Relaxed structures: Fm-3m ZrB12(110) on R-3 BiI3(01-12)

3 cells of ZrB12(110) on 2 of BiI3(01-12), with [001] along [2-1-10]; the film is strained by +4.9% and +2.3% in the plane and −0.5% along its normal. The learned potential PET-MAD placed the film on the substrate, for up to three pairs of terminations. DFT then relaxed up to 6 Å on each side of the interface, with the rest of the substrate held and the rest of the film rigid, and the same atoms of each slab alone.

The interface (144 B, 16 Bi, 48 I and 12 Zr atoms), relaxed in r2SCAN+rVV10:
220
Lattice="7.5586 0 0 0 16.4428 0 0 0 44.8" pbc="T T F"
I 2.525 1.09 6.585
I 1.182 5.063 6.646
I 2.525 9.312 6.585
I 1.182 13.285 6.646
Bi 0.171 7.525 7.654
Bi 0.171 15.746 7.654
I 6.288 2.27 8.369
I 6.288 10.491 8.369
I 5.057 6.265 8.518
I 5.057 14.486 8.518
Bi 3.922 0.82 9.322
Bi 3.922 9.041 9.322
I 2.535 3.412 10.259
I 2.535 11.634 10.259
I 1.255 7.405 10.352
I 1.255 15.626 10.352
I 6.306 4.607 12.125
I 6.306 12.829 12.125
I 5.023 0.389 12.187
I 5.023 8.61 12.187
Bi 3.779 3.075 13.058
Bi 3.779 11.297 13.058
I 1.283 1.54 14.025
I 2.496 5.751 13.951
I 1.283 9.762 14.025
I 2.496 13.972 13.951
Bi 0 4.216 14.918
Bi 0 12.437 14.918
I 6.315 6.902 15.79
I 6.315 15.124 15.79
I 5.032 2.684 15.851
I 5.032 10.905 15.851
I 1.244 3.863 17.734
I 2.527 8.082 17.673
I 1.244 12.085 17.734
I 2.527 16.303 17.673
Bi 0 6.55 18.606
Bi 0 14.771 18.606
I 6.276 1.004 19.499
I 6.276 9.225 19.499
I 5.062 5.015 19.573
I 5.062 13.236 19.573
Bi 3.779 7.69 20.466
Bi 3.779 15.912 20.466
I 2.535 2.156 21.337
I 2.535 10.377 21.337
I 1.252 6.159 21.399
I 1.252 14.38 21.399
I 6.347 3.356 23.132
I 5.08 15.643 23.2
I 5.029 7.366 23.262
Bi 3.922 2.042 23.996
Bi 3.864 10.164 24.032
I 6.596 11.26 24.415
I 2.69 12.832 24.928
I 2.536 4.454 25.275
I 1.926 0.373 25.981
I 2.071 8.587 25.967
I 5.732 1.111 26.53
I 6.186 5.301 26.597
Bi 0.85 2.836 27.465
I 5.797 9.102 27.587
I 5.723 13.722 27.555
Bi 1.781 11.314 27.673
Zr 5.692 0.648 29.339
Zr 5.697 5.959 29.297
Zr 5.695 11.449 29.425
B 1.896 13.327 29.45
B 1.91 7.772 29.451
B 1.902 9.581 29.5
B 1.901 15.121 29.476
B 2.02 2.33 29.575
B 1.967 4.135 29.561
B 3.317 1.297 29.806
B 5.72 3.065 29.768
B 0.517 5.051 29.815
B 3.358 5.106 29.761
B 0.556 6.801 29.821
B 3.298 6.806 29.774
B 5.699 8.697 29.815
B 3.283 10.566 29.823
B 3.246 12.316 29.843
B 5.694 14.051 29.789
B 3.328 16.032 29.77
B 0.501 16.057 29.79
B 0.559 1.365 29.883
B 0.524 10.55 29.883
B 0.559 12.31 29.892
B 1.92 0.399 30.601
B 4.63 4.141 30.584
B 6.779 4.134 30.632
B 1.931 5.808 30.61
B 4.491 7.741 30.64
B 4.577 15.127 30.61
B 6.792 15.141 30.616
B 4.465 2.295 30.68
B 6.932 2.297 30.748
B 6.889 7.727 30.662
B 4.483 9.617 30.682
B 6.885 9.614 30.717
B 1.905 11.343 30.708
B 4.451 13.231 30.691
B 6.916 13.231 30.715
B 5.678 1.37 31.701
B 5.68 5.068 31.699
B 5.68 6.833 31.714
B 5.671 10.533 31.731
B 5.674 12.3 31.731
B 5.675 16.034 31.703
Zr 1.745 3.135 31.862
Zr 1.854 8.684 31.858
Zr 1.881 14.081 31.851
B 1.887 0.463 32.336
B 1.89 5.89 32.332
B 4.354 4.097 32.439
B 1.898 11.398 32.396
B 4.364 15.072 32.449
B 4.349 2.284 32.469
B 6.959 2.277 32.53
B 6.957 4.101 32.493
B 4.356 7.754 32.461
B 6.984 7.758 32.482
B 4.354 9.578 32.473
B 6.976 9.583 32.497
B 4.361 13.245 32.472
B 6.978 13.239 32.492
B 6.98 15.067 32.454
B 3.123 6.852 33.241
B 3.125 15.956 33.247
B 0.622 1.352 33.29
B 3.143 1.37 33.262
B 0.632 4.999 33.273
B 3.142 4.991 33.257
B 0.657 6.854 33.252
B 0.631 10.486 33.291
B 3.155 10.483 33.287
B 0.635 12.331 33.281
B 3.157 12.331 33.278
B 0.656 15.946 33.252
B 5.65 3.19 33.373
B 5.664 8.656 33.358
B 5.669 14.161 33.356
Zr 5.67 0.435 34.17
B 1.896 2.289 34.174
B 1.892 4.058 34.173
Zr 5.67 5.916 34.17
B 1.896 7.77 34.174
B 1.892 9.539 34.173
Zr 5.67 11.397 34.17
B 1.896 13.251 34.174
B 1.892 15.02 34.173
B 5.672 3.18 35.039
B 5.672 8.661 35.039
B 5.672 14.142 35.039
B 0.598 1.361 35.062
B 3.189 1.36 35.062
B 0.63 4.991 35.061
B 3.155 4.991 35.06
B 0.598 6.842 35.062
B 3.189 6.841 35.062
B 0.63 10.472 35.061
B 3.155 10.472 35.06
B 0.598 12.323 35.062
B 3.189 12.322 35.062
B 0.63 15.953 35.061
B 3.155 15.953 35.06
B 4.387 2.248 35.926
B 6.959 2.25 35.927
B 4.348 4.068 35.868
B 6.999 4.067 35.869
B 4.387 7.729 35.926
B 6.959 7.731 35.927
B 4.348 9.549 35.868
B 6.999 9.548 35.869
B 4.387 13.21 35.926
B 6.959 13.212 35.927
B 4.348 15.03 35.868
B 6.999 15.029 35.869
B 1.892 0.506 35.963
B 1.892 5.987 35.963
B 1.892 11.468 35.963
Zr 1.896 3.117 36.511
Zr 1.896 8.598 36.511
Zr 1.896 14.079 36.511
B 5.674 1.242 36.732
B 5.674 6.723 36.732
B 5.674 12.204 36.732
B 5.673 4.938 36.875
B 5.673 10.419 36.875
B 5.673 15.9 36.875
B 4.191 4.131 37.643
B 7.155 4.133 37.645
B 4.191 9.612 37.643
B 7.155 9.614 37.645
B 4.191 15.093 37.643
B 7.155 15.095 37.645
B 1.891 0.965 37.673
B 1.891 6.446 37.673
B 1.891 11.927 37.673
B 4.715 2.233 37.839
B 6.628 2.234 37.84
B 4.715 7.714 37.839
B 6.628 7.715 37.84
B 4.715 13.195 37.839
B 6.628 13.196 37.84
B 1.025 5.03 38.123
B 2.767 5.035 38.131
B 1.025 10.511 38.123
B 2.767 10.516 38.131
B 1.025 15.992 38.123
B 2.767 15.997 38.131
B 0.344 1.239 38.177
B 3.437 1.24 38.182
B 0.344 6.72 38.177
B 3.437 6.721 38.182
B 0.344 12.201 38.177
B 3.437 12.202 38.182
B 5.674 3.679 38.254
B 5.674 9.159 38.254
B 5.674 14.64 38.254

The strained slab of Fm-3m ZrB12(110) alone (144 B and 12 Zr atoms), relaxed in r2SCAN+rVV10:
156
Lattice="7.5586 0 0 0 16.4428 0 0 0 22.4" pbc="T T F"
Zr 5.599 0.194 6.74
Zr 5.599 5.674 6.74
Zr 5.599 11.155 6.74
B 1.818 3.821 6.789
B 1.818 9.302 6.789
B 1.818 14.783 6.789
B 1.822 2.158 6.913
B 1.822 7.639 6.913
B 1.822 13.12 6.913
B 0.382 1.199 7.123
B 3.26 1.199 7.123
B 5.601 3.38 7.132
B 0.382 6.68 7.123
B 3.26 6.68 7.123
B 5.601 8.861 7.132
B 0.382 12.161 7.123
B 3.26 12.161 7.123
B 5.601 14.342 7.132
B 0.596 5 7.23
B 3.046 4.999 7.234
B 0.596 10.481 7.23
B 3.046 10.48 7.234
B 0.596 15.962 7.23
B 3.046 15.961 7.234
B 4.594 2.188 7.918
B 6.608 2.188 7.917
B 4.594 7.669 7.918
B 6.608 7.669 7.917
B 4.594 13.15 7.918
B 6.608 13.15 7.917
B 1.821 0.711 8.037
B 1.821 6.192 8.037
B 1.821 11.673 8.037
B 4.272 4.042 8.104
B 6.93 4.042 8.103
B 4.272 9.523 8.104
B 6.93 9.523 8.103
B 4.272 15.004 8.104
B 6.93 15.003 8.103
B 5.601 4.978 9.031
B 5.601 10.459 9.031
B 5.601 15.94 9.031
B 5.601 1.276 9.054
B 5.601 6.756 9.054
B 5.601 12.237 9.054
Zr 1.823 3.282 9.242
Zr 1.823 8.763 9.242
Zr 1.823 14.244 9.242
B 1.821 0.533 9.747
B 1.821 6.013 9.747
B 1.821 11.494 9.747
B 4.311 2.289 9.815
B 6.892 2.289 9.815
B 4.311 7.77 9.815
B 6.892 7.771 9.815
B 4.311 13.251 9.815
B 6.892 13.251 9.815
B 4.285 4.108 9.878
B 6.919 4.108 9.877
B 4.285 9.589 9.878
B 6.919 9.588 9.877
B 4.284 15.07 9.878
B 6.919 15.069 9.876
B 0.55 1.424 10.649
B 3.095 1.423 10.648
B 0.55 6.905 10.649
B 3.095 6.904 10.648
B 0.55 12.386 10.649
B 3.095 12.385 10.648
B 5.602 3.205 10.743
B 0.571 5.054 10.652
B 3.072 5.054 10.652
B 5.602 8.686 10.743
B 0.571 10.535 10.652
B 3.072 10.535 10.652
B 5.602 14.167 10.743
B 0.571 16.016 10.652
B 3.072 16.016 10.652
Zr 5.599 0.492 11.55
Zr 5.599 5.973 11.55
Zr 5.599 11.454 11.55
B 1.825 2.346 11.553
B 1.82 4.115 11.553
B 1.825 7.827 11.553
B 1.82 9.596 11.553
B 1.825 13.308 11.553
B 1.82 15.077 11.553
B 0.526 1.418 12.441
B 3.117 1.417 12.442
B 5.601 3.237 12.418
B 0.559 5.048 12.44
B 3.084 5.048 12.44
B 0.526 6.899 12.441
B 3.117 6.898 12.442
B 5.601 8.718 12.418
B 0.559 10.529 12.44
B 3.084 10.529 12.44
B 0.526 12.38 12.441
B 3.117 12.379 12.442
B 5.601 14.199 12.418
B 0.559 16.01 12.44
B 3.084 16.01 12.44
B 4.276 4.125 13.248
B 6.928 4.124 13.249
B 4.276 9.606 13.248
B 6.928 9.605 13.249
B 4.276 15.087 13.248
B 6.928 15.086 13.249
B 1.82 0.563 13.343
B 4.316 2.305 13.305
B 6.888 2.307 13.306
B 1.82 6.044 13.343
B 4.316 7.786 13.305
B 6.888 7.788 13.306
B 1.82 11.525 13.343
B 4.316 13.267 13.305
B 6.888 13.269 13.306
Zr 1.824 3.174 13.89
Zr 1.824 8.655 13.89
Zr 1.824 14.136 13.89
B 5.602 1.3 14.112
B 5.602 6.78 14.112
B 5.602 12.261 14.112
B 5.601 4.995 14.255
B 5.601 10.476 14.255
B 5.601 15.957 14.255
B 4.12 4.188 15.022
B 7.083 4.19 15.024
B 4.12 9.669 15.022
B 7.083 9.671 15.024
B 4.12 15.15 15.022
B 7.083 15.152 15.024
B 1.819 1.022 15.052
B 1.819 6.503 15.052
B 1.819 11.984 15.052
B 4.644 2.29 15.219
B 6.556 2.291 15.219
B 4.644 7.771 15.219
B 6.556 7.772 15.219
B 4.644 13.252 15.219
B 6.556 13.253 15.219
B 0.954 5.087 15.502
B 2.695 5.093 15.51
B 0.954 10.568 15.502
B 2.695 10.573 15.51
B 0.954 16.049 15.502
B 2.695 16.054 15.51
B 0.273 1.296 15.556
B 3.366 1.297 15.562
B 5.602 3.736 15.633
B 0.273 6.777 15.556
B 3.366 6.778 15.562
B 5.602 9.217 15.633
B 0.273 12.258 15.556
B 3.366 12.259 15.562
B 5.602 14.698 15.633

The interface (144 B, 16 Bi, 48 I and 12 Zr atoms), relaxed in r2SCAN+rVV10:
220
Lattice="7.5586 0 0 0 16.4428 0 0 0 44.8" pbc="T T F"
I 2.525 1.09 6.783
I 1.182 5.063 6.845
I 2.525 9.312 6.783
I 1.182 13.285 6.845
Bi 0.171 7.525 7.853
Bi 0.171 15.746 7.853
I 6.288 2.27 8.567
I 6.288 10.491 8.567
I 5.057 6.265 8.717
I 5.057 14.486 8.717
Bi 3.922 0.82 9.52
Bi 3.922 9.041 9.52
I 2.535 3.412 10.457
I 2.535 11.634 10.457
I 1.255 7.405 10.551
I 1.255 15.626 10.551
I 6.306 4.607 12.323
I 6.306 12.829 12.323
I 5.023 0.389 12.385
I 5.023 8.61 12.385
Bi 3.779 3.075 13.256
Bi 3.779 11.297 13.256
I 2.496 5.751 14.149
I 2.496 13.972 14.149
I 1.283 1.54 14.224
I 1.283 9.762 14.224
Bi 0 4.216 15.117
Bi 0 12.437 15.117
I 5.032 2.684 16.05
I 6.315 6.902 15.988
I 5.032 10.905 16.05
I 6.315 15.124 15.988
I 1.244 3.863 17.933
I 2.527 8.082 17.871
I 1.244 12.085 17.933
I 2.527 16.303 17.871
Bi 0 6.55 18.804
Bi 0 14.771 18.804
I 6.276 1.004 19.697
I 6.276 9.225 19.697
I 5.062 5.015 19.771
I 5.062 13.236 19.771
Bi 3.779 7.69 20.664
Bi 3.779 15.912 20.664
I 2.535 2.156 21.536
I 2.535 10.377 21.536
I 1.252 6.159 21.597
I 1.252 14.38 21.597
I 6.389 3.32 23.355
I 5.18 15.61 23.365
I 4.931 7.311 23.476
I 6.352 11.384 23.512
Bi 4.016 1.859 24.161
Bi 3.87 10.248 24.28
I 2.701 12.795 25.152
I 2.784 4.499 25.449
I 1.69 0.15 25.691
Bi 0.738 2.818 26.729
I 6.61 5.557 26.739
I 1.33 8.731 26.732
I 6.108 14.444 26.805
I 5.035 1.541 27.218
I 5.043 9.082 27.177
Bi 0.098 11.883 27.214
B 3.774 0.588 28.941
B 6.711 5.917 28.936
B 1.389 8.306 28.943
B 6.576 15.249 28.886
B 1.373 2.808 29.035
B 1.29 12.921 29.039
B 6.611 0.453 29.084
B 3.967 9.854 29.138
B 3.662 15.39 29.123
B 6.424 9.885 29.15
B 3.682 6.002 29.344
B 4.249 11.643 29.319
B 6.099 11.688 29.266
B 6.018 4.203 29.531
B 4.29 4.25 29.527
B 0.35 6.926 29.599
B 2.379 6.964 29.597
B 2.433 14.289 29.617
B 0.224 1.5 29.75
B 2.539 1.508 29.725
B 5.224 5.689 29.746
B 0.285 14.331 29.676
B 2.783 8.826 29.786
B 7.522 8.756 29.783
B 5.146 16.046 29.776
B 7.478 3.326 29.917
B 2.82 3.353 29.886
B 2.815 12.53 29.896
B 5.207 10.463 30.084
B 7.434 12.617 30.075
B 1.354 9.726 30.309
B 1.359 11.556 30.346
B 1.369 4.206 30.516
B 1.361 5.974 30.648
Zr 5.125 13.721 30.605
B 1.383 0.533 30.751
Zr 5.171 2.147 30.841
B 1.376 15.178 30.787
Zr 5.144 8.06 30.889
B 0.004 14.095 31.429
B 2.716 14.132 31.432
B 5.16 5.13 31.466
B 0.113 6.99 31.479
B 2.64 6.98 31.49
B 0.16 8.827 31.537
B 2.594 8.825 31.533
B 5.166 16.085 31.498
B 0.098 1.499 31.58
B 2.665 1.5 31.56
B 0.16 3.348 31.649
B 2.604 3.342 31.628
B 5.15 10.666 31.703
B 0.377 12.296 31.724
B 2.398 12.305 31.656
B 3.872 6.108 32.342
B 6.43 6.115 32.316
B 3.881 15.134 32.348
B 6.427 15.117 32.346
B 6.457 0.542 32.389
B 3.869 0.55 32.375
B 3.842 4.244 32.39
B 6.483 4.253 32.404
B 1.372 7.909 32.423
B 3.806 9.669 32.415
B 6.509 9.667 32.42
B 1.384 13.552 32.438
B 1.384 2.393 32.468
B 6.603 11.443 32.486
B 3.711 11.456 32.467
B 5.156 12.398 33.092
B 5.156 1.509 33.243
B 5.16 3.299 33.217
B 5.151 7.012 33.216
B 5.156 8.804 33.223
B 5.153 14.213 33.218
Zr 1.369 5.226 33.365
Zr 1.375 10.449 33.422
Zr 1.395 16.285 33.389
B 1.377 2.427 34.132
B 1.377 7.908 34.132
B 1.377 13.389 34.132
B 3.914 0.593 34.183
B 6.397 0.594 34.184
B 3.875 4.231 34.175
B 6.436 4.231 34.174
B 3.914 6.074 34.183
B 6.397 6.075 34.184
B 3.875 9.712 34.175
B 6.436 9.712 34.174
B 3.914 11.555 34.183
B 6.397 11.556 34.184
B 3.875 15.193 34.175
B 6.436 15.193 34.174
B 0.037 1.536 34.97
B 2.718 1.537 34.969
B 0.08 3.354 35.024
B 2.674 3.353 35.023
B 0.037 7.017 34.97
B 2.718 7.018 34.969
B 0.08 8.835 35.024
B 2.674 8.834 35.023
B 0.037 12.498 34.97
B 2.718 12.499 34.969
B 0.08 14.316 35.024
B 2.674 14.315 35.023
B 5.156 5.071 35.106
B 5.156 10.552 35.106
B 5.156 16.033 35.106
Zr 5.15 2.412 35.589
Zr 5.15 7.893 35.589
Zr 5.15 13.374 35.589
B 1.379 0.674 35.802
B 1.378 4.357 35.78
B 1.379 6.155 35.802
B 1.378 9.838 35.78
B 1.379 11.636 35.802
B 1.378 15.319 35.78
B 0.009 1.577 36.742
B 2.754 1.576 36.739
B 0.009 7.058 36.742
B 2.754 7.057 36.739
B 0.009 12.539 36.742
B 2.754 12.538 36.739
B 5.159 4.827 36.832
B 5.159 10.308 36.832
B 5.159 15.789 36.832
B 0.338 3.458 36.895
B 2.425 3.457 36.892
B 0.338 8.939 36.895
B 2.425 8.938 36.892
B 0.338 14.42 36.895
B 2.425 14.419 36.892
B 3.939 0.614 37.638
B 6.384 0.615 37.642
B 1.382 2.211 37.551
B 3.939 6.094 37.638
B 6.384 6.096 37.642
B 1.382 7.692 37.551
B 3.939 11.575 37.638
B 6.384 11.577 37.642
B 1.382 13.173 37.551
B 3.7 4.401 37.724
B 6.619 4.402 37.726
B 3.7 9.882 37.724
B 6.619 9.883 37.726
B 3.7 15.363 37.724
B 6.619 15.364 37.726
B 5.161 3.442 37.996
B 5.161 8.923 37.996
B 5.161 14.404 37.996
B 5.159 1.773 38.065
Zr 1.38 5.387 38.07
B 5.159 7.254 38.065
Zr 1.38 10.868 38.07
B 5.159 12.735 38.065
Zr 1.38 16.349 38.07

The strained slab of Fm-3m ZrB12(110) alone (144 B and 12 Zr atoms), relaxed in r2SCAN+rVV10:
156
Lattice="7.5586 0 0 0 16.4428 0 0 0 22.4" pbc="T T F"
B 4.249 0.586 6.671
B 6.008 0.586 6.671
B 3.689 4.464 6.734
B 6.568 4.464 6.736
B 4.249 6.067 6.672
B 6.008 6.067 6.671
B 3.689 9.945 6.734
B 6.568 9.945 6.736
B 4.249 11.547 6.671
B 6.008 11.548 6.671
B 3.689 15.426 6.734
B 6.568 15.426 6.736
B 1.349 2.05 6.83
B 1.349 7.531 6.83
B 1.349 13.012 6.83
B 0.18 3.358 7.194
B 2.519 3.358 7.194
B 0.18 8.839 7.194
B 2.519 8.839 7.194
B 0.18 14.32 7.194
B 2.519 14.319 7.194
B 2.871 1.509 7.329
B 7.387 1.508 7.329
B 2.871 6.99 7.329
B 7.387 6.989 7.329
B 2.871 12.471 7.328
B 7.388 12.47 7.329
B 5.128 4.783 7.535
B 5.128 10.264 7.535
B 5.128 15.744 7.535
B 1.35 0.647 7.964
B 1.35 6.128 7.964
B 1.35 11.609 7.964
B 1.35 4.354 8.076
B 1.35 9.835 8.076
B 1.35 15.316 8.076
Zr 5.132 2.55 8.315
Zr 5.132 8.031 8.315
Zr 5.132 13.511 8.315
B 0.053 1.504 9.114
B 2.647 1.504 9.113
B 0.2 3.381 9.11
B 2.5 3.381 9.11
B 0.053 6.984 9.114
B 2.647 6.985 9.113
B 0.2 8.861 9.11
B 2.5 8.862 9.11
B 0.053 12.466 9.114
B 2.647 12.466 9.113
B 0.2 14.342 9.11
B 2.5 14.343 9.11
B 5.13 4.936 9.216
B 5.13 10.417 9.216
B 5.13 15.898 9.216
B 3.854 0.578 9.946
B 6.405 0.578 9.946
B 3.854 6.059 9.946
B 6.405 6.059 9.946
B 3.854 11.54 9.946
B 6.405 11.539 9.946
B 1.351 2.324 9.983
B 3.715 4.235 9.986
B 6.543 4.235 9.986
B 1.351 7.805 9.983
B 3.715 9.716 9.986
B 6.543 9.716 9.986
B 1.351 13.286 9.983
B 3.715 15.197 9.986
B 6.543 15.196 9.986
B 5.129 3.363 10.719
B 5.129 8.844 10.719
B 5.129 14.325 10.719
B 5.13 1.541 10.754
B 5.13 7.022 10.754
B 5.13 12.503 10.754
Zr 1.357 5.204 10.989
Zr 1.357 10.685 10.989
Zr 1.357 16.166 10.989
B 3.888 0.6 11.746
B 6.371 0.601 11.747
B 1.35 2.434 11.696
B 3.849 4.238 11.738
B 6.41 4.238 11.738
B 3.888 6.08 11.746
B 6.371 6.082 11.747
B 1.35 7.915 11.696
B 3.849 9.719 11.738
B 6.41 9.719 11.738
B 3.888 11.561 11.746
B 6.371 11.563 11.747
B 1.35 13.396 11.696
B 3.849 15.2 11.738
B 6.41 15.2 11.738
B 0.01 1.543 12.534
B 2.692 1.544 12.532
B 0.01 7.024 12.534
B 2.692 7.025 12.532
B 0.01 12.505 12.534
B 2.692 12.506 12.532
B 0.054 3.361 12.588
B 2.647 3.36 12.587
B 0.054 8.842 12.588
B 2.647 8.841 12.587
B 0.054 14.323 12.588
B 2.647 14.322 12.587
B 5.13 5.078 12.67
B 5.13 10.559 12.67
B 5.13 16.04 12.67
Zr 5.123 2.419 13.153
Zr 5.123 7.9 13.153
Zr 5.123 13.381 13.153
B 1.351 4.364 13.344
B 1.351 9.845 13.344
B 1.351 15.325 13.344
B 1.353 0.681 13.366
B 1.353 6.162 13.366
B 1.353 11.643 13.366
B 2.727 1.583 14.303
B 7.541 1.584 14.305
B 2.727 7.064 14.303
B 7.541 7.065 14.305
B 2.727 12.545 14.303
B 7.541 12.546 14.305
B 5.132 4.834 14.396
B 5.132 10.315 14.396
B 5.132 15.796 14.396
B 0.312 3.465 14.459
B 2.399 3.464 14.456
B 0.312 8.946 14.459
B 2.399 8.945 14.456
B 0.312 14.427 14.459
B 2.399 14.426 14.456
B 1.355 2.218 15.115
B 1.355 7.699 15.115
B 1.355 13.18 15.115
B 3.913 0.62 15.202
B 6.357 0.622 15.206
B 3.913 6.101 15.202
B 6.357 6.103 15.206
B 3.913 11.582 15.202
B 6.357 11.584 15.206
B 3.673 4.408 15.287
B 6.593 4.409 15.289
B 3.673 9.889 15.287
B 6.593 9.89 15.289
B 3.673 15.37 15.287
B 6.593 15.371 15.289
B 5.132 1.78 15.629
B 5.134 3.449 15.559
Zr 1.353 5.394 15.633
B 5.132 7.261 15.629
B 5.134 8.93 15.559
Zr 1.353 10.875 15.633
B 5.132 12.742 15.629
B 5.134 14.411 15.559
Zr 1.353 16.356 15.633

The interface (144 B, 16 Bi, 48 I and 12 Zr atoms), relaxed in r2SCAN+rVV10:
220
Lattice="7.5586 0 0 0 16.4428 0 0 0 48" pbc="T T F"
I 6.321 8.171 7.177
I 6.321 16.393 7.177
I 2.477 1.123 9.103
I 2.477 9.345 9.103
Bi 7.331 8.011 9.829
Bi 7.331 16.232 9.829
I 6.257 2.282 10.881
I 6.257 10.503 10.881
I 5.002 6.264 10.986
I 5.002 14.485 10.986
Bi 3.611 0.644 11.938
Bi 3.611 8.866 11.938
I 2.523 3.406 12.75
I 1.212 7.41 12.835
I 2.523 11.627 12.75
I 1.212 15.631 12.835
I 6.306 4.607 14.632
I 6.306 12.829 14.632
I 5.023 0.389 14.693
I 5.023 8.61 14.693
Bi 3.779 3.075 15.565
Bi 3.779 11.297 15.565
I 1.283 1.54 16.532
I 2.496 5.751 16.458
I 1.283 9.762 16.532
I 2.496 13.972 16.458
Bi 0 4.216 17.425
Bi 0 12.437 17.425
I 6.315 6.902 18.296
I 6.315 15.124 18.296
I 5.032 2.684 18.358
I 5.032 10.905 18.358
I 1.244 3.863 20.241
I 2.527 8.082 20.179
I 1.244 12.085 20.241
I 2.527 16.303 20.179
Bi 0 6.55 21.112
Bi 0 14.771 21.112
I 6.276 1.004 22.005
I 6.276 9.225 22.005
I 5.062 5.015 22.08
I 5.062 13.236 22.08
Bi 3.779 7.69 22.973
Bi 3.779 15.912 22.973
I 2.535 2.156 23.844
I 2.535 10.377 23.844
I 1.252 6.159 23.905
I 1.252 14.38 23.905
I 6.656 2.98 25.704
I 5.152 7.649 25.743
I 4.891 15.463 25.784
I 5.999 11.743 25.973
Bi 4.103 2.038 26.44
Bi 3.653 10.176 26.628
I 3.04 4.696 26.851
I 1.055 8.36 27.488
I 2.092 12.458 28.171
Bi 7.522 10.599 29.255
I 5.88 2.007 29.544
I 2.604 16.187 29.582
Bi 1.924 2.73 29.735
I 4.367 9.363 29.719
I 5.862 13.314 29.737
I 1.88 5.879 30.096
B 0.454 10.355 31.658
B 3.456 15.706 31.727
B 5.737 1.659 31.77
B 3.594 10.214 31.801
B 0.954 3.034 31.911
B 2.94 3.01 31.89
B 0.683 4.815 31.894
B 3.22 4.811 31.877
B 5.761 12.733 31.886
B 1.048 8.65 32.105
B 2.888 14.074 32.134
B 0.483 15.759 32.097
B 5.713 7.07 32.151
B 1.09 14.088 32.236
B 4.743 0.226 32.354
B 6.721 0.282 32.391
B 2.773 8.619 32.363
B 1.968 10.08 32.402
B 6.779 11.288 32.443
B 4.391 5.856 32.543
B 4.751 11.285 32.456
B 4.265 2.051 32.643
B 7.182 2.112 32.639
B 7.071 5.853 32.565
B 7.217 7.719 32.585
B 2.01 15.542 32.636
B 4.208 7.698 32.709
B 4.275 13.121 32.724
B 7.229 13.137 32.743
B 1.962 4.091 32.818
B 5.724 3.05 33.151
B 5.728 4.86 33.251
B 5.739 8.537 33.338
B 5.745 14.008 33.339
B 5.767 10.329 33.495
B 5.731 15.785 33.474
Zr 1.916 1.392 33.696
Zr 1.942 6.557 33.655
Zr 1.993 12.285 33.745
B 4.444 0.418 34.221
B 2.017 9.571 34.187
B 6.996 0.382 34.291
B 7.031 11.35 34.308
B 4.486 11.36 34.309
B 1.952 14.983 34.292
B 4.519 2.227 34.368
B 6.954 2.216 34.366
B 6.917 5.748 34.388
B 4.558 5.761 34.38
B 7.044 7.644 34.383
B 4.493 13.177 34.442
B 7.008 13.166 34.449
B 1.968 4.007 34.458
B 4.494 7.659 34.457
B 0.714 8.571 35.146
B 0.7 10.437 35.124
B 3.268 10.453 35.15
B 3.24 15.948 35.121
B 5.729 1.289 35.237
B 0.621 3.087 35.23
B 3.308 3.099 35.231
B 0.614 4.902 35.229
B 3.314 4.912 35.228
B 3.248 8.582 35.175
B 0.675 14.073 35.21
B 3.267 14.085 35.209
B 0.667 15.935 35.169
B 5.758 6.786 35.254
B 5.753 12.256 35.265
B 1.966 0.407 36.03
B 1.965 2.195 36.045
B 1.969 5.837 36.027
B 1.969 7.632 36.022
B 1.971 11.353 36.047
B 1.97 13.148 36.064
Zr 5.747 4.053 36.202
Zr 5.746 9.479 36.191
Zr 5.762 14.889 36.179
B 5.748 1.297 36.938
B 5.748 6.778 36.938
B 5.748 12.259 36.938
B 0.688 3.101 36.981
B 3.249 3.101 36.98
B 0.727 4.943 36.989
B 3.21 4.945 36.989
B 0.688 8.582 36.981
B 3.249 8.582 36.98
B 0.727 10.424 36.989
B 3.21 10.426 36.989
B 0.688 14.063 36.981
B 3.249 14.063 36.98
B 0.727 15.905 36.989
B 3.21 15.907 36.989
B 4.408 0.406 37.776
B 7.09 0.407 37.775
B 4.452 2.224 37.83
B 7.045 2.223 37.829
B 4.408 5.887 37.776
B 7.09 5.888 37.775
B 4.452 7.705 37.83
B 7.045 7.704 37.829
B 4.408 11.368 37.776
B 7.09 11.368 37.775
B 4.452 13.185 37.83
B 7.045 13.185 37.829
B 1.969 3.941 37.912
B 1.969 9.422 37.912
B 1.969 14.902 37.912
Zr 1.962 1.282 38.395
Zr 1.962 6.762 38.395
Zr 1.962 12.243 38.395
B 5.749 3.226 38.586
B 5.751 5.025 38.608
B 5.749 8.707 38.586
B 5.751 10.506 38.608
B 5.749 14.188 38.586
B 5.751 15.987 38.608
B 4.381 0.447 39.548
B 7.125 0.446 39.545
B 4.381 5.927 39.548
B 7.125 5.927 39.545
B 4.381 11.408 39.548
B 7.125 11.408 39.545
B 1.972 3.696 39.638
B 1.972 9.177 39.638
B 1.972 14.658 39.638
B 4.71 2.328 39.701
B 6.797 2.327 39.698
B 4.71 7.809 39.701
B 6.797 7.808 39.698
B 4.71 13.289 39.701
B 6.797 13.289 39.698
B 5.753 1.081 40.357
B 0.752 4.964 40.444
B 3.196 4.966 40.448
B 5.753 6.562 40.357
B 0.752 10.445 40.444
B 3.196 10.447 40.448
B 5.753 12.043 40.357
B 0.752 15.926 40.444
B 3.196 15.927 40.448
B 0.513 3.27 40.529
B 3.432 3.272 40.532
B 0.513 8.751 40.529
B 3.432 8.753 40.532
B 0.513 14.232 40.529
B 3.432 14.234 40.532
B 1.974 2.311 40.801
B 1.974 7.792 40.801
B 1.974 13.273 40.801
B 1.972 0.642 40.871
Zr 5.751 4.257 40.876
B 1.972 6.123 40.871
Zr 5.751 9.738 40.876
B 1.972 11.604 40.871
Zr 5.751 15.219 40.876
